Relaxed structures: Fm-3m NaBr(100) on P63mc CdS(10-10)

5 cells of NaBr(100) on 3 of CdS(10-10), with [011] along [1-210]; the film is strained by −0.4% and −2.6% in the plane and +0.8% along its normal. The learned potential PET-MAD placed the film on the substrate, for up to three pairs of terminations. DFT then relaxed up to 6 Å on each side of the interface, with the rest of the substrate held and the rest of the film rigid, and the same atoms of each slab alone.

The interface (35 Br, 36 Cd, 35 Na and 36 S atoms), relaxed in r2SCAN+rVV10:
142
Lattice="4.1492 0 0 0 20.2823 0 0 0 53.76" pbc="T T F"
S 2.075 4.019 6.848
S 2.075 10.78 6.848
S 2.075 17.541 6.848
Cd 2.078 6.305 7.6
Cd 2.078 13.066 7.6
Cd 2.078 19.826 7.6
Cd 0 3.365 8.088
Cd 0 10.125 8.088
Cd 0 16.886 8.088
S 0.002 0.775 8.236
S 0.002 7.536 8.236
S 0.002 14.296 8.236
S 0 4.176 10.553
S 0 10.937 10.553
S 0 17.698 10.553
Cd 0 6.713 10.656
Cd 0 13.474 10.656
Cd 0 20.235 10.656
S 2.075 0.842 11.78
Cd 2.075 3.383 11.78
S 2.075 7.603 11.78
Cd 2.075 10.144 11.78
S 2.075 14.364 11.78
Cd 2.075 16.905 11.78
Cd 2.075 0.003 14.175
S 2.075 4.223 14.175
Cd 2.075 6.763 14.175
S 2.075 10.984 14.175
Cd 2.075 13.524 14.175
S 2.075 17.744 14.175
S 0 0.842 15.373
Cd 0 3.383 15.373
S 0 7.603 15.373
Cd 0 10.144 15.373
S 0 14.364 15.373
Cd 0 16.905 15.373
Cd 0 0.003 17.769
S 0 4.223 17.769
Cd 0 6.763 17.769
S 0 10.984 17.769
Cd 0 13.524 17.769
S 0 17.744 17.769
S 2.075 0.842 18.966
Cd 2.075 3.383 18.966
S 2.075 7.603 18.966
Cd 2.075 10.144 18.966
S 2.075 14.364 18.966
Cd 2.075 16.905 18.966
Cd 2.075 0.003 21.362
S 2.075 4.223 21.362
Cd 2.075 6.763 21.362
S 2.075 10.984 21.362
Cd 2.075 13.524 21.362
S 2.075 17.744 21.362
Cd 4.149 10.062 22.472
S 0.007 14.366 22.536
Cd 4.149 16.897 22.505
S 0.009 0.846 22.551
Cd 4.146 3.408 22.573
S 0.011 7.542 22.581
S 3.926 10.933 24.839
Cd 0.081 13.444 24.915
S 4.137 17.685 24.95
Cd 0.094 0.002 24.963
S 4.032 4.264 24.994
Cd 0.09 6.877 25.069
Cd 2.048 16.454 25.569
Cd 1.926 3.086 25.816
Cd 1.82 9.998 25.895
S 2.173 0.681 26.161
S 2.156 14.113 26.155
S 2.171 7.588 26.282
Br 0.743 10.891 28.514
Br 0.563 2.977 28.737
Na 2.584 13.165 28.831
Na 2.582 0.786 28.925
Na 2.634 8.736 29.002
Br 0.482 19.051 29.049
Na 2.602 4.975 29.157
Br 0.459 15.149 29.168
Br 0.502 6.855 29.332
Na 2.557 17.11 29.304
Br 2.597 0.876 31.94
Br 2.605 12.976 31.911
Na 0.527 2.874 31.969
Br 2.612 9 32.006
Na 0.54 10.985 31.992
Na 0.518 15.035 32.039
Na 0.514 19.119 31.998
Br 2.601 4.862 32.084
Na 0.53 6.928 32.121
Br 2.585 17.085 32.141
Na 2.601 0.852 34.996
Br 0.526 2.88 34.996
Na 2.601 4.908 34.996
Br 0.526 6.936 34.996
Na 2.601 8.965 34.996
Br 0.526 10.993 34.996
Na 2.601 13.021 34.996
Br 0.526 15.049 34.996
Na 2.601 17.077 34.996
Br 0.526 19.106 34.996
Br 2.601 0.852 37.964
Na 0.526 2.88 37.964
Br 2.601 4.908 37.964
Na 0.526 6.936 37.964
Br 2.601 8.965 37.964
Na 0.526 10.993 37.964
Br 2.601 13.021 37.964
Na 0.526 15.049 37.964
Br 2.601 17.077 37.964
Na 0.526 19.106 37.964
Na 2.601 0.852 40.932
Br 0.526 2.88 40.932
Na 2.601 4.908 40.932
Br 0.526 6.936 40.932
Na 2.601 8.965 40.932
Br 0.526 10.993 40.932
Na 2.601 13.021 40.932
Br 0.526 15.049 40.932
Na 2.601 17.077 40.932
Br 0.526 19.106 40.932
Br 2.602 0.849 43.88
Na 0.533 2.881 43.919
Br 2.602 4.905 43.88
Na 0.533 6.938 43.919
Br 2.602 8.962 43.88
Na 0.533 10.994 43.919
Br 2.602 13.018 43.88
Na 0.533 15.051 43.919
Br 2.602 17.075 43.88
Na 0.533 19.107 43.919
Na 2.603 0.848 46.794
Na 2.603 4.905 46.794
Na 2.603 8.961 46.794
Na 2.603 13.018 46.794
Na 2.603 17.074 46.794
Br 0.528 2.875 46.932
Br 0.528 6.931 46.932
Br 0.528 10.988 46.932
Br 0.528 15.044 46.932
Br 0.528 19.101 46.932

The strained slab of Fm-3m NaBr(100) alone (35 Br and 35 Na atoms), relaxed in r2SCAN+rVV10:
70
Lattice="4.1492 0 0 0 20.2823 0 0 0 32" pbc="T T F"
Br 0.53 2.885 7.037
Br 0.53 6.942 7.037
Br 0.531 10.999 7.035
Br 0.531 15.055 7.036
Br 0.532 19.112 7.038
Na 2.606 0.858 7.178
Na 2.605 4.914 7.178
Na 2.605 8.971 7.178
Na 2.606 13.029 7.177
Na 2.607 17.086 7.177
Na 0.528 2.887 10.036
Na 0.53 6.943 10.039
Na 0.528 11 10.035
Na 0.53 15.057 10.037
Na 0.53 19.112 10.04
Br 2.602 0.857 10.083
Br 2.605 4.914 10.083
Br 2.602 8.971 10.083
Br 2.603 13.027 10.083
Br 2.605 17.083 10.081
Na 2.603 0.862 13.029
Br 0.528 2.891 13.029
Na 2.603 4.919 13.029
Br 0.528 6.947 13.029
Na 2.603 8.975 13.029
Br 0.528 11.004 13.029
Na 2.603 13.032 13.029
Br 0.528 15.06 13.029
Na 2.603 17.088 13.029
Br 0.528 19.116 13.029
Br 2.603 0.862 15.996
Na 0.528 2.891 15.996
Br 2.603 4.919 15.996
Na 0.528 6.947 15.996
Br 2.603 8.975 15.996
Na 0.528 11.004 15.996
Br 2.603 13.032 15.996
Na 0.528 15.06 15.996
Br 2.603 17.088 15.996
Na 0.528 19.116 15.996
Na 2.603 0.862 18.964
Br 0.528 2.891 18.964
Na 2.603 4.919 18.964
Br 0.528 6.947 18.964
Na 2.603 8.975 18.964
Br 0.528 11.004 18.964
Na 2.603 13.032 18.964
Br 0.528 15.06 18.964
Na 2.603 17.088 18.964
Br 0.528 19.116 18.964
Br 2.604 0.86 21.913
Br 2.604 4.916 21.913
Br 2.604 8.973 21.913
Br 2.604 13.029 21.913
Br 2.604 17.085 21.913
Na 0.535 2.892 21.951
Na 0.535 6.949 21.951
Na 0.535 11.005 21.951
Na 0.535 15.062 21.951
Na 0.535 19.118 21.951
Na 2.606 0.859 24.826
Na 2.606 4.916 24.826
Na 2.606 8.972 24.826
Na 2.606 13.028 24.826
Na 2.606 17.085 24.826
Br 0.53 2.885 24.965
Br 0.53 6.942 24.965
Br 0.53 10.998 24.965
Br 0.53 15.055 24.965
Br 0.53 19.111 24.965
